Relaxed surfaces of FePd13 (C2/m)

Miller indices refer to the conventional cell with roughly a = 11.0 Å, b = 7.7 Å, c = 5.3 Å, beta = 101.9°. A slab's termination, or an adsorbate's site, needn't be the most stable one. Unless it was free, the lattice is the bulk crystal's, which may come from another functional.

A (110) slab (4 Fe and 52 Pd atoms, net moment 28.4 μB), relaxed in RPBE with the first 28 atoms held:
56
Lattice="-4.2239 6.6428 0 -6.4922 -6.6428 0 0 0 25.495" pbc="T T F"
Pd -7.468 3.278 5.878
Pd -2.11 3.278 5.878
Pd -9.378 -0.705 6.137
Pd -4.02 -0.705 6.137
Pd -6.697 0.62 6.156
Pd -1.339 0.62 6.156
Pd -6.519 -2.045 6.92
Pd -5.385 4.598 6.92
Pd -5.31 -4.69 6.951
Pd -4.175 1.953 6.951
Pd -7.684 -4.314 8.328
Pd -4.175 -2.399 8.324
Fe -5.355 -0.055 8.313
Pd -6.55 2.329 8.328
Pd -3.041 4.244 8.324
Fe -4.221 6.587 8.313
Pd -8.044 -0.086 8.462
Pd -2.686 -0.086 8.462
Pd -6.49 -2.104 9.746
Pd -5.356 4.539 9.746
Pd -5.291 -4.711 9.758
Pd -4.157 1.932 9.758
Pd -6.542 0.749 10.575
Pd -1.184 0.749 10.575
Pd -3.347 -3.264 10.798
Pd -9.599 -0.699 10.768
Pd -4.241 -0.699 10.768
Pd -2.213 3.378 10.798
Pd -6.332 -3.753 12.164
Pd -7.424 -1.304 12.244
Pd -1.944 -1.342 12.191
Pd -3.093 1.356 12.366
Pd -5.527 2.628 12.37
Pd -8.341 1.314 12.476
Pd -3.371 4.235 13.135
Pd -6.631 -6.348 13.166
Pd -5.302 -0.003 13.269
Pd -4.006 -2.601 13.387
Pd -1.58 2.416 14.392
Pd -8.576 -0.418 14.626
Pd -2.83 -0.16 14.599
Fe -5.4 -4.548 14.655
Pd -6.373 -2.093 14.661
Fe -4.236 2.074 14.703
Pd -5.621 4.269 14.738
Pd -6.889 1.778 14.78
Pd -0.265 0.105 15.941
Pd -3.181 4.157 16.072
Pd -4.137 -2.752 16.165
Pd -5.065 -0.029 16.185
Pd -6.755 -3.854 16.799
Pd -2.771 1.516 16.806
Pd -8.58 1.248 16.885
Pd -7.388 -1.186 16.999
Pd -5.485 2.684 16.952
Pd -2.254 -1.198 17.15

A (110) slab with CO added as an adsorbate (1 C, 4 Fe, 1 O and 52 Pd atoms, net moment 27.3 μB), relaxed in RPBE with the first 28 atoms held:
58
Lattice="-4.2239 6.6428 0 -6.4922 -6.6428 0 0 0 25.495" pbc="T T F"
Pd -7.468 3.278 5.878
Pd -2.11 3.278 5.878
Pd -9.378 -0.705 6.137
Pd -4.02 -0.705 6.137
Pd -6.697 0.62 6.156
Pd -1.339 0.62 6.156
Pd -6.519 -2.045 6.92
Pd -5.385 4.598 6.92
Pd -5.31 -4.69 6.951
Pd -4.175 1.953 6.951
Pd -7.684 -4.314 8.328
Pd -4.175 -2.399 8.324
Fe -5.355 -0.055 8.313
Pd -6.55 2.329 8.328
Pd -3.041 4.244 8.324
Fe -4.221 6.587 8.313
Pd -8.044 -0.086 8.462
Pd -2.686 -0.086 8.462
Pd -6.49 -2.104 9.746
Pd -5.356 4.539 9.746
Pd -5.291 -4.711 9.758
Pd -4.157 1.932 9.758
Pd -6.542 0.749 10.575
Pd -1.184 0.749 10.575
Pd -3.347 -3.264 10.798
Pd -9.599 -0.699 10.768
Pd -4.241 -0.699 10.768
Pd -2.213 3.378 10.798
Pd -7.341 -1.318 12.184
Pd -2.046 -1.304 12.236
Pd -5.269 2.832 12.192
Pd -6.541 -3.946 12.261
Pd -8.405 1.339 12.409
Pd -3.027 1.303 12.436
Pd -4.378 -2.422 13.194
Pd -5.474 0.219 13.198
Pd -6.483 -6.594 13.261
Pd -2.956 4.091 13.327
Pd -6.906 2.325 14.476
Pd -1.539 1.937 14.619
Fe -4.248 2.092 14.646
Fe -5.357 -4.537 14.699
Pd -6.699 -2.304 14.677
Pd -3.122 -0.342 14.686
Pd -8.274 -0.196 14.652
Pd -5.295 4.525 14.689
Pd -5.556 0.09 15.947
Pd -4.298 -2.497 16.06
Pd -10.586 0.046 16.12
Pd -2.99 3.938 16.11
Pd -8.155 1.5 16.83
Pd -5.505 2.729 16.829
Pd -6.693 -3.906 16.898
Pd -2.884 1.336 17.008
Pd -7.563 -1.203 17.149
Pd -2.062 -1.295 17.17
C -2.906 -0.044 18.458
O -3.238 -0.073 19.586

A (100) slab (2 Fe and 26 Pd atoms, net moment 16.4 μB), relaxed in r2SCAN:
28
Lattice="5.3036 0 0 0 7.6309 0 0 0 24.2978" pbc="T T F"
Pd 4.024 0 7.348
Pd 1.348 1.328 7.719
Pd 1.348 6.303 7.719
Pd 1.911 3.815 8.301
Pd 4.234 2.376 8.647
Pd 4.234 5.255 8.647
Fe 0.024 0 9.477
Pd 2.659 0 9.639
Pd 1.122 2.287 10.365
Pd 1.122 5.344 10.365
Pd 3.277 3.815 10.681
Pd 4.136 1.359 11.382
Pd 4.136 6.272 11.382
Pd 1.157 0 11.933
Pd 5.259 3.815 12.365
Pd 2.28 2.457 12.916
Pd 2.28 5.174 12.916
Pd 3.14 0 13.617
Pd 5.294 1.529 13.932
Pd 5.294 6.102 13.932
Pd 3.758 3.815 14.658
Fe 1.089 3.815 14.821
Pd 2.182 1.44 15.65
Pd 2.182 6.191 15.65
Pd 4.506 0 15.997
Pd 5.068 2.487 16.579
Pd 5.068 5.144 16.579
Pd 2.392 3.815 16.95

A (001) slab (4 Fe and 52 Pd atoms, net moment 30.1 μB), relaxed in r2SCAN with the first 22 atoms held:
56
Lattice="6.5915 0 0 -2.2427 12.4451 0 0 0 24.6575" pbc="T T F"
Pd 0.785 3.583 10.778
Pd -0.776 5.782 10.778
Pd 2.96 9.805 10.778
Pd 1.399 12.005 10.778
Pd 5.235 1.837 11.396
Pd 3.461 4.336 11.396
Pd 0.817 8.06 11.396
Pd -0.956 10.558 11.396
Pd 1.198 0.851 11.689
Pd 3.373 7.073 11.689
Fe 1.279 5.587 12.329
Fe 3.454 11.81 12.329
Pd 5.777 4.101 12.968
Pd 1.36 10.323 12.968
Pd 3.515 0.616 13.262
Pd 1.741 3.115 13.262
Pd -0.903 6.839 13.262
Pd 3.915 9.337 13.262
Pd 6.19 1.369 13.88
Pd 3.334 5.392 13.88
Pd 1.773 7.591 13.88
Pd -1.083 11.615 13.88
Fe 4.3 12.393 7.329
Pd 2.341 10.991 7.968
Pd 0.149 4.813 8.086
Pd 4.553 1.182 8.199
Pd -1.778 10.102 8.199
Pd 2.585 3.921 8.325
Pd 0.111 7.407 8.321
Pd 0.566 2.069 8.506
Pd -0.088 12.289 8.503
Pd 4.278 6.075 8.614
Pd 2.723 8.281 8.595
Pd 4.962 3.518 9.347
Pd 0.567 9.766 9.368
Pd 1.827 5.996 9.813
Pd 4.016 12.194 9.805
Pd 2.875 2.02 10.104
Pd 5.034 8.275 10.13
Pd -0.302 9.122 14.527
Pd 4.101 2.932 14.554
Pd 2.906 11.401 14.844
Pd 0.717 5.203 14.852
Pd 2.013 1.434 15.31
Pd 4.166 7.631 15.29
Pd 0.455 11.322 16.044
Pd 2.01 9.116 16.062
Pd -0.182 2.883 16.152
Pd 4.821 5.107 16.155
Pd 4.39 1.03 16.333
Pd 4.622 9.99 16.337
Pd 2.422 3.77 16.458
Pd -0.081 7.295 16.458
Pd 0.235 0.139 16.572
Pd 2.392 6.406 16.69
Fe 0.432 5.003 17.329

A (011) slab (5 Fe and 65 Pd atoms, net moment 40.1 μB), relaxed in r2SCAN with the first 22 atoms held:
70
Lattice="9.293 0 0 1.2699 10.6747 0 0 0 23.919" pbc="T T F"
Pd 2.515 6.964 10.132
Pd 8.583 3.924 10.338
Pd 4.274 4.948 10.327
Pd 7.455 8.217 10.343
Pd 5.547 1.508 11.447
Pd 1.238 2.532 11.435
Pd 3.636 8.913 11.431
Pd 8.576 10.167 11.642
Pd 6.369 4.187 11.855
Pd 5.565 6.918 11.869
Fe 3.027 0.745 11.96
Pd 1.758 5.247 12.05
Pd 8.308 6.083 11.96
Pd 0.955 7.979 12.064
Pd 8.04 1.999 12.278
Pd 3.687 3.253 12.488
Pd 6.085 9.634 12.484
Pd 1.776 10.658 12.472
Pd 9.161 3.948 13.576
Pd 3.049 7.218 13.592
Pd 8.033 8.242 13.581
Pd 4.808 5.202 13.787
Pd 7.546 1.84 7.245
Pd 9.948 8.042 7.345
Pd 5.59 9.36 7.331
Pd 2.509 0.751 7.452
Pd 3.399 3.441 7.549
Fe 9.236 0.003 7.742
Pd 5.403 5.248 7.694
Pd 2.887 6.211 7.679
Pd 7.316 7.258 7.736
Pd 8.076 4.54 7.789
Pd 5.05 1.242 7.862
Pd 3.069 8.923 8.111
Pd 0.674 2.495 8.187
Pd 8.064 9.93 8.23
Pd 5.015 7.489 9.245
Pd 6.116 3.155 9.298
Pd 1.795 4.464 9.447
Pd 9.312 6.451 9.414
Pd 10.166 9.16 9.745
Pd 8.088 1.233 9.754
Fe 6.785 5.703 9.772
Pd 1.506 0.355 9.886
Pd 3.473 2.264 9.885
Pd 5.538 10.205 9.868
Pd 4.547 1.136 14.033
Pd 3.851 9.902 14.034
Pd 1.786 1.96 14.051
Fe 9.832 6.463 14.147
Pd 7.259 0.258 14.165
Pd 6.451 3.005 14.174
Pd 7.305 5.715 14.505
Pd 5.529 7.701 14.472
Pd 1.207 9.01 14.621
Pd 2.309 4.677 14.674
Pd 8.553 2.235 15.689
Pd 6.65 9.67 15.732
Pd 4.255 3.242 15.808
Pd 1.004 0.249 16.057
Pd 8.541 7.626 16.13
Fe 6.111 1.487 16.177
Pd 9.301 4.908 16.183
Pd 4.437 5.955 16.24
Pd 1.92 6.917 16.225
Pd 3.925 8.725 16.37
Pd 3.545 0.74 16.467
Pd 1.734 2.806 16.588
Pd 6.668 4.123 16.574
Pd 9.071 10.326 16.674

A (11-1) slab (6 Fe and 78 Pd atoms, net moment 48.5 μB), relaxed in r2SCAN with the first 32 atoms held:
84
Lattice="6.5915 0 0 2.5584 15.2498 0 0 0 26.9834" pbc="T T F"
Pd 2.055 0.912 11.164
Pd 3.334 8.537 11.164
Pd 5.777 6.971 11.374
Pd 7.056 14.596 11.374
Pd 5.235 4.242 11.763
Pd 6.514 11.867 11.763
Pd 6.144 1.533 12.012
Pd 7.423 9.158 12.012
Pd 1.741 6.448 12.261
Pd 3.02 14.073 12.261
Pd 1.198 3.719 12.649
Pd 2.478 11.344 12.649
Pd 3.641 2.153 12.86
Pd 4.921 9.778 12.86
Pd 4.091 7.162 13.34
Pd 5.37 14.787 13.34
Pd 6.19 5.589 13.902
Pd 7.469 13.214 13.902
Pd 3.515 4.617 13.961
Pd 4.794 12.242 13.961
Fe 5.696 3.065 14.129
Fe 6.976 10.69 14.129
Pd 1.287 1.514 14.297
Pd 2.566 9.138 14.297
Pd 5.203 0.542 14.357
Pd 6.482 8.166 14.357
Pd 1.99 6.593 14.918
Pd 3.269 14.218 14.918
Pd 1.16 3.978 15.398
Pd 2.439 11.603 15.398
Pd 3.603 2.411 15.609
Pd 4.882 10.036 15.609
Pd 6.853 4.181 7.438
Pd 6.108 1.191 7.669
Pd 7.447 8.583 7.679
Pd 2.062 6.085 7.915
Pd 3.074 13.818 7.886
Pd 2.596 3.3 8.117
Pd 3.718 11.225 8.165
Pd 2.153 0.667 8.432
Pd 5.738 6.658 8.525
Pd 3.506 8.378 8.461
Pd 7.011 14.369 8.583
Pd 4.9 4.115 9.036
Pd 6.275 11.745 8.97
Pd 0.458 2.558 9.733
Pd 5.728 9.186 9.744
Pd 1.74 10.162 9.665
Pd 4.391 1.57 9.774
Fe 1.305 7.576 9.876
Fe 9.143 15.244 9.872
Pd 7.348 5.121 10.118
Pd 8.611 12.727 10.123
Pd 4.775 13.673 10.087
Pd 3.535 6.081 10.174
Pd 2.88 3.546 10.693
Pd 4.185 11.142 10.686
Pd 4.371 7.299 15.969
Pd 5.626 14.933 15.962
Pd 5.247 4.586 16.205
Pd 6.43 12.243 16.18
Pd 6.206 1.913 16.519
Pd 7.471 9.535 16.504
Pd 6.882 6.794 16.844
Pd 8.145 14.426 16.806
Pd 2.793 5.199 17.013
Pd 3.941 12.881 17.222
Pd 3.237 10.273 17.704
Pd 1.982 2.7 17.751
Pd 1.363 0.144 17.995
Pd 2.631 7.723 18.034
Pd 4.001 1.034 18.14
Pd 5.283 8.648 18.131
Pd 8.124 12.161 18.329
Fe 6.075 13.815 18.291
Pd 6.885 4.577 18.426
Fe 4.767 6.187 18.389
Pd 5.61 11.282 18.517
Pd 4.376 3.65 18.593
Pd 6.377 1.994 19.174
Pd 7.626 9.625 19.153
Pd 8.257 14.624 19.419
Pd 6.949 7.031 19.512
Pd 2.616 5.481 19.61

A (101) slab (5 Fe and 65 Pd atoms, net moment 39.6 μB), relaxed in r2SCAN:
70
Lattice="7.6309 0 0 0 12.9342 0 0 0 23.7938" pbc="T T F"
Pd 2.43 11.112 7.337
Pd 5.201 11.112 7.337
Pd 0 7.147 7.402
Pd 0 1.957 7.49
Pd 2.467 5.719 7.482
Pd 5.164 5.719 7.482
Pd 2.451 0.924 7.635
Pd 5.18 0.924 7.635
Pd 0 4.578 7.645
Fe 0 9.805 7.633
Pd 3.815 3.36 7.659
Pd 2.2 8.475 8.014
Pd 5.431 8.475 8.014
Pd 0 12.327 7.985
Pd 1.542 3.177 9.286
Pd 6.089 3.177 9.286
Pd 3.815 12.196 9.43
Pd 3.815 6.966 9.538
Fe 3.815 1.837 9.669
Pd 1.341 10.628 9.683
Pd 6.29 10.628 9.683
Pd 1.357 5.9 9.841
Pd 6.274 5.9 9.841
Pd 0 8.276 9.815
Pd 3.815 9.625 9.843
Pd 1.481 0.528 10.101
Pd 6.15 0.528 10.101
Pd 3.815 4.463 10.209
Pd 2.296 8.094 11.445
Pd 5.335 8.094 11.445
Pd 0 4.133 11.459
Pd 0 11.913 11.728
Pd 2.475 2.631 11.767
Pd 5.156 2.631 11.767
Pd 3.815 0.293 11.897
Fe 0 6.76 11.897
Pd 2.475 10.889 12.027
Pd 5.156 10.889 12.027
Pd 0 1.607 12.066
Pd 2.296 5.426 12.349
Pd 5.335 5.426 12.349
Pd 0 9.387 12.335
Pd 3.815 9.057 13.585
Pd 1.481 0.058 13.693
Pd 6.15 0.058 13.693
Pd 3.815 3.895 13.951
Pd 0 5.244 13.979
Pd 1.357 7.619 13.952
Pd 6.274 7.619 13.952
Pd 1.341 2.892 14.111
Pd 6.29 2.892 14.111
Fe 3.815 11.683 14.125
Pd 3.815 6.554 14.256
Pd 3.815 1.324 14.364
Pd 1.542 10.343 14.508
Pd 6.089 10.343 14.508
Pd 0 1.193 15.809
Pd 2.2 5.045 15.78
Pd 5.431 5.045 15.78
Pd 0 8.942 16.149
Pd 3.815 10.16 16.135
Fe 0 3.715 16.161
Pd 2.451 12.596 16.159
Pd 5.18 12.596 16.159
Pd 2.467 7.8 16.312
Pd 5.164 7.8 16.312
Pd 0 11.563 16.304
Pd 0 6.373 16.392
Pd 2.43 2.408 16.456
Pd 5.201 2.408 16.456

A (20-1) slab (3 Fe and 39 Pd atoms, net moment 24.4 μB), relaxed in r2SCAN with the first 14 atoms held:
42
Lattice="7.6309 0 0 -3.8155 6.7244 0 0 0 26.1506" pbc="T T F"
Pd -1.532 3.468 11.288
Pd 1.532 3.468 11.288
Pd 0 1.14 11.64
Pd 3.815 5.072 11.954
Pd 3.815 2.279 12.268
Pd -1.532 6.675 12.621
Pd 1.532 6.675 12.621
Pd 0 4.549 13.193
Pd 1.348 2.191 13.808
Pd 6.282 2.191 13.808
Fe 0 0 14.028
Pd -2.467 4.534 14.247
Pd 2.467 4.534 14.247
Pd 3.815 2.175 14.863
Pd 1.558 0.385 7.459
Pd 6.073 0.385 7.459
Pd 3.815 4.829 7.557
Pd 3.815 2.029 7.726
Pd 0 5.907 8.133
Pd -1.527 3.592 8.417
Pd 1.527 3.592 8.417
Pd 0 1.605 9.106
Fe 3.815 3.504 9.81
Pd -2.48 5.728 9.771
Pd 2.48 5.728 9.771
Pd 2.491 1.315 10.035
Pd 5.14 1.315 10.035
Pd 0 5.609 10.696
Pd 2.298 0.058 15.424
Pd 5.333 0.058 15.424
Pd 0 4.422 15.77
Pd 0 1.616 16.062
Pd 3.815 5.538 16.429
Pd 2.292 3.235 16.796
Pd 5.339 3.235 16.796
Pd 3.815 1.096 17.432
Pd -1.358 5.477 17.917
Pd 1.358 5.477 17.917
Fe 0 3.34 18.048
Pd 1.324 1.178 18.309
Pd 6.307 1.178 18.309
Pd 3.815 5.676 19.006

A (201) slab (4 Fe and 52 Pd atoms, net moment 31.7 μB), relaxed in r2SCAN with the first 19 atoms held:
56
Lattice="7.6309 0 0 -3.8155 8.2958 0 0 0 26.6887" pbc="T T F"
Pd 0 6.337 11.076
Pd 2.467 0.341 11.582
Pd 5.164 0.341 11.582
Pd 0 1.882 11.65
Pd 3.815 7.582 11.581
Pd -2.283 5.692 12.689
Pd 2.283 5.692 12.689
Pd 2.283 2.879 12.825
Pd 5.348 2.879 12.825
Fe 0 4.286 12.757
Pd 3.815 0.989 13.932
Pd 0 6.689 13.864
Pd -2.467 8.23 13.931
Pd 2.467 8.23 13.931
Pd 0 2.235 14.438
Pd 3.815 3.48 14.943
Pd -1.348 4.535 14.944
Pd 1.348 4.535 14.944
Pd 3.815 6.076 15.012
Pd 0 0.956 7.132
Pd -1.384 8.111 7.268
Pd 1.384 8.111 7.268
Pd 3.815 6.674 7.521
Pd 3.815 2.148 7.813
Pd 2.449 4.443 8.148
Pd 5.182 4.443 8.148
Pd 0 3.355 8.151
Pd 0 5.934 8.274
Pd 1.489 1.482 9.328
Pd 6.142 1.482 9.328
Fe 3.815 0.136 9.369
Pd -2.186 6.937 9.56
Pd 2.186 6.937 9.56
Pd 3.815 2.492 10.53
Pd -1.362 4.03 10.535
Pd 1.362 4.03 10.535
Pd 3.815 5.084 10.542
Pd 2.31 1.567 16.087
Pd 5.321 1.567 16.087
Fe 0 0.235 16.165
Pd -1.516 7.063 16.228
Pd 1.516 7.063 16.228
Pd 0 2.642 17.083
Pd 2.497 4.283 17.225
Pd 5.134 4.283 17.225
Pd 0 5.219 17.52
Pd 3.815 6.634 17.781
Pd 0 7.803 18.334
Pd 1.375 0.583 18.44
Pd 6.255 0.583 18.44
Pd 3.815 2.125 18.369
Pd -1.795 6 19.334
Pd 1.795 6 19.334
Pd -1.404 3.214 19.353
Pd 1.404 3.214 19.353
Fe 3.815 4.428 19.396

A (021) slab (4 Fe and 52 Pd atoms, net moment 32 μB), relaxed in r2SCAN with the first 21 atoms held:
56
Lattice="7.7315 0 0 1.7844 8.9551 0 0 0 26.4078" pbc="T T F"
Pd 5.006 1.448 11.283
Pd 7.722 0.881 11.523
Pd 7.81 7.771 11.501
Pd 5.203 4.114 11.751
Pd 2.596 0.458 12.001
Pd 2.684 7.348 11.979
Pd 5.401 6.781 12.219
Pd 7.725 5.182 12.606
Pd 2.775 4.925 12.909
Pd 1.195 2.67 13.12
Fe 3.766 2.501 13.288
Pd 6.337 2.332 13.455
Pd 4.757 0.077 13.667
Pd 9.322 8.775 13.969
Pd 3.915 7.176 14.357
Pd 4.935 4.544 14.575
Pd 6.632 6.609 14.597
Pd 2.328 0.887 14.825
Pd 7.541 4.12 15.053
Pd 1.506 6.186 15.075
Pd 2.526 3.553 15.293
Pd 4.401 8.634 7.441
Fe 1.953 8.921 7.451
Pd 2.642 6.523 7.718
Pd 5.556 6.173 7.885
Pd 7.923 4.66 8.164
Pd 2.875 4.027 8.35
Pd 7.944 7.416 8.542
Pd 1.166 1.997 8.612
Pd 3.814 1.608 8.802
Pd 5.484 3.639 9.012
Pd 6.423 1.072 9.054
Pd 2.923 8.385 9.634
Pd 5.68 8.167 9.876
Pd 4.054 5.826 10.069
Fe 6.648 5.723 10.181
Pd 1.456 5.626 10.314
Pd 7.656 3.322 10.618
Pd 2.711 3.077 10.869
Pd 4.811 1.935 15.686
Pd 7.639 1.676 15.925
Pd 7.868 8.372 16.23
Fe 2.679 8.221 16.413
Pd 5.284 8.134 16.522
Pd 3.763 5.821 16.678
Pd 6.746 5.688 17.026
Pd 1.085 3.976 17.506
Pd 2.058 1.407 17.551
Pd 6.314 3.12 17.731
Pd 3.69 3.461 17.793
Pd 1.449 6.597 17.952
Pd 4.665 1.059 18.202
Pd 7.344 0.401 18.387
Pd 3.79 7.854 18.706
Pd 6.774 7.555 18.834
Pd 5.025 5.437 18.958

A (010) slab (3 Fe and 39 Pd atoms, net moment 23.7 μB), relaxed in r2SCAN:
42
Lattice="5.3036 0 0 2.2252 10.5172 0 0 0 24.9751" pbc="T T F"
Pd 2.234 3.399 7.407
Pd 5.294 7.119 7.407
Pd 0.811 1.029 7.541
Pd 6.718 9.489 7.541
Pd 3.348 1.157 8.484
Pd 4.18 9.36 8.484
Fe 1.113 5.259 8.705
Pd 3.764 5.259 8.699
Pd 5.129 3.045 8.777
Pd 2.4 7.473 8.777
Pd 2.318 3.388 10.023
Pd 5.211 7.129 10.023
Pd 1.234 0.836 10.227
Pd 6.294 9.681 10.227
Pd 5.321 4.452 11.039
Pd 2.208 6.065 11.039
Pd 4.115 1.806 11.099
Pd 3.414 8.712 11.099
Fe 0 0 12.488
Pd 2.652 0 12.488
Pd 1.113 2.382 12.488
Pd 3.144 4.016 12.488
Pd 4.385 6.502 12.488
Pd 6.415 8.135 12.488
Pd 4.115 1.806 13.876
Pd 5.321 4.452 13.936
Pd 2.208 6.065 13.936
Pd 3.414 8.712 13.876
Pd 1.234 0.836 14.748
Pd 6.294 9.681 14.748
Pd 2.318 3.388 14.952
Pd 5.211 7.129 14.952
Pd 5.129 3.045 16.198
Pd 2.4 7.473 16.198
Fe 1.113 5.259 16.271
Pd 3.764 5.259 16.276
Pd 3.348 1.157 16.491
Pd 4.18 9.36 16.491
Pd 0.811 1.029 17.434
Pd 6.718 9.489 17.434
Pd 2.234 3.399 17.568
Pd 5.294 7.119 17.568

A (31-1) slab (4 Fe and 52 Pd atoms, net moment 32.5 μB), relaxed in r2SCAN with the first 20 atoms held:
56
Lattice="7.7315 0 0 -0.8909 9.2502 0 0 0 25.9505" pbc="T T F"
Pd 1.791 5.745 10.829
Pd 6.741 6.068 11.061
Pd 4.581 7.758 11.311
Pd 1.635 1.402 11.679
Pd 1.975 8.268 11.695
Pd 4.312 4.977 11.96
Pd 6.65 1.686 12.225
Pd -0.742 8.552 12.241
Pd 4.044 2.195 12.61
Pd 1.884 3.886 12.859
Pd 6.834 4.208 13.092
Pd 0.589 6.455 13.293
Fe 5.75 6.635 13.448
Pd 3.179 6.816 13.603
Pd 4.666 9.063 13.805
Pd 2.776 0.135 14.037
Pd 0.615 1.826 14.287
Pd 5.741 2.335 14.671
Pd 4.51 4.719 14.655
Pd -0.544 8.294 14.936
Pd 2.539 0.072 7.455
Fe 0.004 0.02 7.668
Pd 5.179 0.174 7.67
Pd 0.478 6.875 7.717
Pd 6.617 2.391 7.937
Pd 3.811 2.651 8.075
Pd 1.645 4.466 8.408
Pd 6.719 4.893 8.631
Pd 5.665 7.335 8.737
Pd 1.314 1.831 8.928
Pd 2.858 7.508 9.048
Pd 4.116 5.213 9.235
Pd 0.291 8.433 9.769
Pd 6.587 0.572 9.908
Pd 3.81 0.836 10.056
Pd 5.383 3.095 10.322
Fe 2.853 3.331 10.457
Pd 0.242 3.545 10.658
Pd 3.003 2.629 15.157
Pd 1.781 4.996 15.215
Pd 6.928 5.516 15.56
Pd 4.728 7.237 15.838
Pd 1.95 7.51 16.073
Pd 4.323 0.576 16.276
Fe 1.742 0.748 16.41
Pd 6.882 0.815 16.55
Pd 0.415 3.199 16.698
Pd 5.433 3.257 17.085
Pd 3.484 5.157 17.204
Pd -0.355 7.957 17.645
Pd 0.905 5.6 17.727
Pd 2.938 2.549 17.826
Pd 5.903 5.787 17.969
Pd 4.711 8.297 18.206
Pd 2.083 8.962 18.395
Pd 0.716 1.237 18.642

A (111) slab (3 Fe and 39 Pd atoms, net moment 23.9 μB), relaxed in r2SCAN with the first 17 atoms held:
42
Lattice="6.5915 0 0 -3.0696 8.5998 0 0 0 25.7338" pbc="T T F"
Pd 3.257 0.234 10.705
Pd 3.632 5.625 10.894
Pd 0.903 1.76 11.085
Pd 2.69 8.106 11.463
Pd 0.956 5.852 11.841
Pd 4.819 1.987 12.032
Pd -1.399 7.378 12.221
Pd 2.676 3.753 12.592
Pd -1.36 4.716 12.953
Pd 2.427 1.161 13.197
Fe 3.138 6.287 13.34
Pd 0.327 2.814 13.484
Pd 1.044 7.858 13.727
Pd 0.078 0.222 14.088
Pd 1.083 5.196 14.459
Pd 4.527 1.987 14.649
Pd -1.272 6.722 14.839
Pd 5.753 0.815 7.259
Pd 4.877 3.324 7.972
Pd 3.16 1.002 8.146
Pd 3.859 5.77 8.276
Pd 0.894 2.47 8.475
Pd 1.812 7.476 8.919
Pd -2.219 8.383 9.163
Pd 1.536 4.876 9.29
Fe 5.327 1.431 9.601
Pd -0.555 6.446 9.643
Pd 3.192 2.977 10.06
Pd -0.707 3.917 10.444
Pd 3.556 4.45 15.104
Pd 1.83 2.17 15.569
Pd -0.539 3.787 15.878
Pd 2.637 6.924 15.946
Pd 3.555 0.126 16.31
Pd 6.096 1.087 16.663
Pd 0.226 6.175 17.037
Fe 4.024 2.617 17.134
Pd 1.928 4.245 17.289
Pd -1.82 7.837 17.261
Pd 4.381 5.203 17.543
Pd 1.903 1.665 18.132
Pd -0.404 3.239 18.399

A (310) slab (4 Fe and 52 Pd atoms, net moment 32.3 μB), relaxed in r2SCAN with the first 20 atoms held:
56
Lattice="5.3036 0 0 1.1126 12.5965 0 0 0 26.6007" pbc="T T F"
Pd 5.285 10.171 11.037
Pd 3.122 8.637 11.366
Pd 2.306 6.115 11.787
Pd 5.259 4.669 11.869
Pd 4.11 1.998 11.964
Pd 5.285 7.387 12.316
Pd 2.243 10.872 12.561
Pd 2.306 3.665 12.913
Pd 1.157 0.993 13.008
Pd 5.223 12.143 13.089
Pd 4.407 9.622 13.511
Pd 2.243 8.087 13.84
Fe 1.113 5.662 14.031
Pd 3.764 5.662 14.031
Pd 5.285 3.237 14.222
Pd 3.122 1.702 14.551
Pd 3.419 11.778 14.973
Pd 5.223 7.66 15.149
Pd 1.068 10.331 15.054
Pd 5.285 0.453 15.501
Pd 3.13 11.059 7.256
Pd 1.321 9.14 7.617
Pd 2.624 6.658 7.7
Fe 5.398 6.845 7.801
Pd 4.367 4.448 7.95
Pd 1.886 3.135 8.092
Pd 4.059 8.865 8.536
Pd 1.299 0.59 8.607
Pd 5.367 11.488 8.636
Pd 4.071 1.655 9.056
Pd 1.144 5.222 9.472
Pd 2.399 10.625 9.758
Pd 4.088 6.494 9.921
Pd 1.096 7.923 9.917
Pd 3.303 3.912 10.306
Pd 1.075 2.451 10.605
Pd 2.682 0.014 10.841
Fe 5.302 0.019 10.784
Pd 2.213 3.947 15.793
Pd 2.373 6.677 16.106
Pd 3.398 9.313 16.123
Pd 5.173 5.235 16.283
Pd 4.438 2.662 16.696
Pd 2.097 1.262 16.951
Pd 4.929 11.449 17.13
Fe 2.209 11.365 17.268
Pd 0.998 8.88 17.458
Pd 4.127 7.342 17.958
Pd 3.409 4.79 18.208
Pd 0.918 3.574 18.338
Pd 1.2 6.286 18.402
Pd 5.281 0.825 18.526
Pd 3.538 9.752 18.788
Pd 3.19 2.334 19.105
Pd 3.545 12.37 19.251
Pd 6.243 10.847 19.372
